Relaxed surfaces of AlAsBe4Se4 (Cmc21)

Miller indices refer to the conventional cell with roughly a = 18.6 Å, b = 6.4 Å, c = 6.1 Å. A slab's termination, or an adsorbate's site, needn't be the most stable one. Unless it was free, the lattice is the bulk crystal's, which may come from another functional.

A (110) slab (4 Al, 4 As, 16 Be and 16 Se atoms), relaxed in r2SCAN:
40
Lattice="6.1246 0 0 0 9.8522 0 0 0 25.4186" pbc="T T F"
Se 3.921 0.144 6.891
Se 0.855 2.194 7.449
Be 5.983 0.285 7.514
Be 2.912 1.773 7.885
Se 3.916 6.166 8.142
As 0.778 8.378 8.418
Al 3.189 8.425 8.61
Be 5.952 6.451 8.701
Be 0.086 2.852 9.417
Se 3.921 2.865 9.485
Be 3.145 4.962 9.848
Se 0.851 4.926 9.895
Al 0.083 9.146 10.63
As 3.819 9.208 10.806
Be 3.162 1.455 11.095
Se 0.89 1.556 11.099
Be 0.069 5.574 11.923
Se 3.921 5.615 11.882
Be 3.169 7.701 12.292
Se 0.895 7.624 12.364
Be 0.107 2.151 13.127
Se 3.958 2.228 13.055
Se 0.859 4.237 13.537
Be 3.132 4.278 13.495
Se 3.952 8.296 14.32
Be 0.1 8.397 14.324
As 0.757 0.645 14.612
Al 3.146 0.707 14.789
Se 3.913 4.927 15.524
Be 0.082 4.89 15.571
Se 0.859 6.988 15.933
Be 3.148 7.001 16.002
Be 2.89 3.402 16.717
Al 0.127 1.427 16.809
As 3.84 1.474 17.001
Se 0.854 3.687 17.277
Be 5.974 8.079 17.534
Be 2.921 9.568 17.905
Se 3.918 7.659 17.97
Se 0.858 9.708 18.527

A (100) slab (4 Al, 4 As, 16 Be and 16 Se atoms), relaxed in r2SCAN with the first 16 atoms held:
40
Lattice="6.1246 0 0 0 6.4248 0 0 0 30.8093" pbc="T T F"
Al 0.036 1.042 12.529
As 3.78 1.251 12.529
As 0.718 5.174 12.529
Al 3.098 5.383 12.529
Be 3.121 2.136 14.449
Be 0.059 4.289 14.449
Se 0.853 2.177 14.536
Se 3.915 4.248 14.536
Be 0.041 1.054 16.307
Se 3.892 1.057 16.274
Se 0.829 5.367 16.274
Be 3.104 5.371 16.307
Se 0.829 2.155 18.097
Be 3.104 2.158 18.064
Be 0.041 4.266 18.064
Se 3.892 4.27 18.097
Se 0.836 2.14 6.902
Se 3.899 4.285 6.902
Be 2.9 2.46 7.425
Be 5.962 3.965 7.425
Be 0.053 1.081 8.691
Be 3.116 5.344 8.691
Se 3.894 1.042 8.76
Se 0.831 5.383 8.76
Se 0.849 2.171 10.519
Se 3.911 4.253 10.519
Be 3.121 2.134 10.611
Be 0.059 4.291 10.611
Se 3.907 1.042 19.853
Be 0.055 1.078 19.906
Be 3.117 5.347 19.906
Se 0.845 5.383 19.853
As 0.713 1.986 21.828
As 3.775 4.439 21.828
Al 3.106 2.14 21.916
Al 0.044 4.285 21.916
Be 5.922 0.736 23.336
Be 2.86 5.689 23.336
Se 3.88 1.068 23.95
Se 0.817 5.357 23.95

A (310) slab (6 Al, 6 As, 24 Be and 24 Se atoms), relaxed in r2SCAN with the first 24 atoms held:
60
Lattice="6.1246 0 0 0 13.4024 0 0 0 27.1682" pbc="T T F"
Al 0.036 11.842 11.133
As 3.78 11.992 11.278
Se 0.829 4.152 11.446
Be 3.104 4.178 11.425
Se 3.915 2.139 11.918
Be 0.059 2.109 12.009
Se 0.829 7.729 12.367
Be 3.104 7.709 12.393
Be 0.041 5.693 12.89
Se 3.892 5.673 12.916
Be 3.121 11.294 13.274
Se 0.853 11.263 13.365
Se 3.892 9.25 13.837
Be 0.041 9.225 13.858
As 0.718 1.41 14.005
Al 3.098 1.561 14.15
Be 0.059 12.842 14.771
Se 3.915 12.752 14.804
Se 0.853 5.27 14.944
Be 3.121 5.18 14.977
Al 0.036 3.059 15.598
As 3.78 3.21 15.743
Se 0.829 8.772 15.911
Be 3.104 8.797 15.89
Se 0.809 13.009 6.948
Se 3.896 10.94 7.39
Be 2.856 12.829 7.513
Se 0.801 3.161 7.841
Be 5.973 11.329 7.888
Be 0.111 1.142 8.396
Se 3.9 1.112 8.439
Be 2.82 3 8.403
Se 0.805 6.668 8.753
Be 0.146 4.648 9.347
Se 3.908 4.646 9.347
Be 2.824 6.531 9.307
As 0.709 10.175 9.519
Al 3.097 10.382 9.614
Be 0.093 8.147 10.234
Se 3.91 8.144 10.293
Be 3.109 0.566 10.541
Se 0.847 0.657 10.497
Se 3.903 6.752 16.426
Be 0.053 6.732 16.468
Se 0.832 12.345 16.827
Be 3.127 12.398 16.894
Be 0.051 10.306 17.402
Se 3.882 10.307 17.387
Be 5.893 0.559 17.818
Be 3.197 2.507 17.785
Se 0.848 2.467 17.878
Se 3.867 0.449 18.37
As 0.748 6.051 18.503
Be 5.864 4.158 18.753
Al 3.156 6.162 18.757
Be 2.918 9.372 19.142
Se 3.861 3.931 19.384
Se 0.848 9.972 19.455
Al 5.861 7.885 19.636
As 3.676 7.812 20.453

A (510) slab (8 Al, 8 As, 32 Be and 32 Se atoms), relaxed in r2SCAN:
80
Lattice="6.1246 0 0 0 18.5671 0 0 0 24.877" pbc="T T F"
As 0.608 16.56 6.685
Se 0.833 2.02 6.827
Se 0.826 5.671 7.005
Se 0.834 9.354 7.056
Se 0.836 12.977 7.085
Al 2.777 16.744 7.444
Be 2.835 1.955 7.497
Be 2.846 5.683 7.56
Be 2.856 9.336 7.63
Be 2.846 12.968 7.669
Se 3.937 3.812 7.943
Be 0.165 3.798 8.029
Al 0.131 18.556 7.955
Be 0.155 7.501 8.056
Se 3.934 7.498 8.096
Be 0.193 14.849 8.087
As 3.845 0.162 8.192
Be 0.18 11.166 8.159
Se 3.937 11.159 8.178
Se 3.95 14.769 8.231
As 0.745 3.581 10.174
Se 0.886 7.58 10.209
Al 3.125 3.757 10.306
Be 3.146 7.502 10.265
Se 0.867 11.206 10.325
Be 3.131 11.223 10.328
Se 0.861 14.888 10.299
Be 3.149 18.54 10.329
Be 3.13 14.865 10.379
Se 0.878 18.541 10.356
Se 3.959 9.357 11.245
Al 0.086 5.569 11.323
Be 0.109 9.357 11.345
Be 0.09 13.052 11.328
Be 0.105 1.835 11.365
Se 3.956 1.759 11.441
As 3.825 5.748 11.425
Se 3.935 13.036 11.381
Be 0.087 16.702 11.373
Se 3.93 16.707 11.385
Se 0.894 13.143 13.436
Se 0.872 1.866 13.496
Be 3.152 1.85 13.549
Be 3.171 5.545 13.532
As 0.763 9.154 13.452
Be 3.167 13.067 13.512
Se 0.867 16.762 13.492
Be 3.15 16.767 13.504
Se 0.897 5.545 13.632
Al 3.148 9.333 13.554
Be 0.068 0.037 14.498
Be 0.069 3.68 14.549
Be 0.086 14.93 14.548
Se 3.941 14.928 14.521
Se 3.924 0.014 14.578
Se 3.93 3.697 14.552
Be 0.083 7.4 14.612
Al 0.063 11.145 14.571
Se 3.948 7.322 14.668
As 3.807 11.321 14.703
Se 0.888 0.133 16.646
Se 0.875 3.743 16.699
Be 3.242 3.736 16.718
As 0.782 14.74 16.685
Be 3.256 0.053 16.79
Se 0.872 7.404 16.781
Be 3.217 7.401 16.821
Be 3.227 11.105 16.848
Se 0.875 11.09 16.934
Al 3.193 14.913 16.922
Be 5.909 1.935 17.208
Be 5.918 5.566 17.247
Be 5.909 9.219 17.317
Be 5.897 12.947 17.38
Al 5.84 16.725 17.433
Se 3.898 1.926 17.792
Se 3.896 5.548 17.821
Se 3.889 9.231 17.872
Se 3.895 12.882 18.05
As 3.67 16.91 18.192
